Relaxed surfaces of ZnSnAg2Te4 (I-42m)

Miller indices refer to the conventional cell with roughly a = 6.3 Å, c = 12.9 Å. A slab's termination, or an adsorbate's site, needn't be the most stable one. Unless it was free, the lattice is the bulk crystal's, which may come from another functional.

A (102) slab (8 Ag, 4 Sn, 16 Te and 4 Zn atoms), relaxed in r2SCAN+rVV10 with the first 16 atoms held:
32
Lattice="6.2311 0 0 0 18.0193 0 0 0 21.2617" pbc="T T F"
Zn 0 0 9.506
Te 4.731 2.198 9.534
Ag 0 4.505 9.506
Sn 0 9.01 9.506
Te 4.615 11.288 9.45
Ag 0 13.514 9.506
Te 4.731 15.821 9.477
Te 4.615 6.731 9.561
Te 1.5 0.124 11.701
Te 1.616 4.657 11.728
Ag 3.116 2.35 11.756
Zn 3.116 6.855 11.756
Te 1.616 9.053 11.784
Ag 3.116 11.36 11.756
Te 1.5 13.586 11.811
Sn 3.116 15.865 11.756
Te 1.402 4.504 7.019
Te 1.358 13.387 7.04
Te 1.32 9.11 7.086
Te 1.269 17.975 7.177
Ag 2.55 6.82 7.825
Zn 2.564 11.333 7.847
Sn 2.544 2.244 7.888
Ag 2.496 15.626 7.927
Ag 5.612 9.249 13.335
Ag 5.666 0.035 13.437
Sn 5.66 4.611 13.373
Zn 5.68 13.542 13.415
Te 4.385 6.899 14.084
Te 4.517 2.351 14.242
Te 4.473 11.487 14.222
Te 4.435 15.764 14.176

A (102) slab (8 Ag, 4 Sn, 16 Te and 4 Zn atoms), relaxed in r2SCAN+rVV10 with the first 16 atoms held:
32
Lattice="6.2311 0 0 0 18.0193 0 0 0 21.2617" pbc="T T F"
Te 1.402 4.504 5.769
Te 1.32 9.11 5.836
Te 1.358 13.387 5.79
Te 1.269 17.975 5.927
Sn 2.544 2.244 6.638
Ag 2.55 6.82 6.575
Zn 2.564 11.333 6.597
Ag 2.496 15.626 6.677
Te 4.615 11.288 8.2
Te 4.731 15.821 8.227
Zn 0 0 8.256
Te 4.731 2.198 8.284
Ag 0 4.505 8.256
Te 4.615 6.731 8.311
Sn 0 9.01 8.256
Ag 0 13.514 8.256
Te 1.59 0.24 10.402
Te 1.707 4.57 10.447
Zn 3.024 6.984 10.462
Te 1.628 9.191 10.502
Te 1.582 13.465 10.535
Sn 3.047 15.837 10.477
Ag 3.498 2.366 10.821
Ag 3.579 11.366 10.779
Sn 5.597 4.515 11.912
Ag 5.726 0.06 12.105
Ag 5.602 9.23 12.071
Zn 5.76 13.513 12.152
Te 4.391 6.843 12.723
Te 4.499 15.761 12.822
Te 4.708 11.484 13.241
Te 4.772 2.331 13.273

A (102) slab (8 Ag, 4 Sn, 16 Te and 4 Zn atoms), relaxed in HSE06+D4 with the first 16 atoms held:
32
Lattice="6.2311 0 0 0 18.0193 0 0 0 21.2617" pbc="T T F"
Te 1.402 4.504 5.769
Te 1.32 9.11 5.836
Te 1.358 13.387 5.79
Te 1.269 17.975 5.927
Sn 2.544 2.244 6.638
Ag 2.55 6.82 6.575
Zn 2.564 11.333 6.597
Ag 2.496 15.626 6.677
Te 4.615 11.288 8.2
Te 4.731 15.821 8.227
Zn 0 0 8.256
Te 4.731 2.198 8.284
Ag 0 4.505 8.256
Te 4.615 6.731 8.311
Sn 0 9.01 8.256
Ag 0 13.514 8.256
Te 1.577 0.198 10.382
Te 1.726 4.626 10.416
Zn 3.056 7.015 10.444
Te 1.64 9.204 10.465
Te 1.573 13.522 10.523
Sn 3.06 15.846 10.453
Ag 3.358 2.333 10.743
Ag 3.527 11.426 10.749
Sn 5.755 4.664 11.996
Ag 5.757 0.076 12.132
Ag 5.714 9.314 12.128
Zn 5.772 13.584 12.181
Te 4.439 6.909 12.72
Te 4.449 15.822 12.814
Te 4.777 2.444 13.114
Te 4.681 11.539 13.209

A (102) slab with CO added as an adsorbate (8 Ag, 1 C, 1 O, 4 Sn, 16 Te and 4 Zn atoms), relaxed in HSE06+D4 with the first 16 atoms held:
34
Lattice="6.2311 0 0 0 18.0193 0 0 0 21.2617" pbc="T T F"
Te 1.402 4.504 5.769
Te 1.32 9.11 5.836
Te 1.358 13.387 5.79
Te 1.269 17.975 5.927
Sn 2.544 2.244 6.638
Ag 2.55 6.82 6.575
Zn 2.564 11.333 6.597
Ag 2.496 15.626 6.677
Te 4.615 11.288 8.2
Te 4.731 15.821 8.227
Zn 0 0 8.256
Te 4.731 2.198 8.284
Ag 0 4.505 8.256
Te 4.615 6.731 8.311
Sn 0 9.01 8.256
Ag 0 13.514 8.256
Te 1.579 0.162 10.384
Te 1.738 4.628 10.407
Zn 3.056 7.028 10.442
Te 1.64 9.212 10.461
Te 1.548 13.525 10.525
Sn 3.08 15.811 10.461
Ag 3.339 2.302 10.736
Ag 3.518 11.452 10.745
Sn 5.761 4.682 11.974
Ag 5.741 0.105 12.124
Ag 5.707 9.362 12.116
Zn 5.946 13.649 12.42
Te 4.46 6.931 12.709
Te 4.442 15.847 12.837
Te 4.77 2.472 13.101
Te 4.661 11.571 13.21
C 1.12 13.834 14.229
O 1.726 13.666 15.155
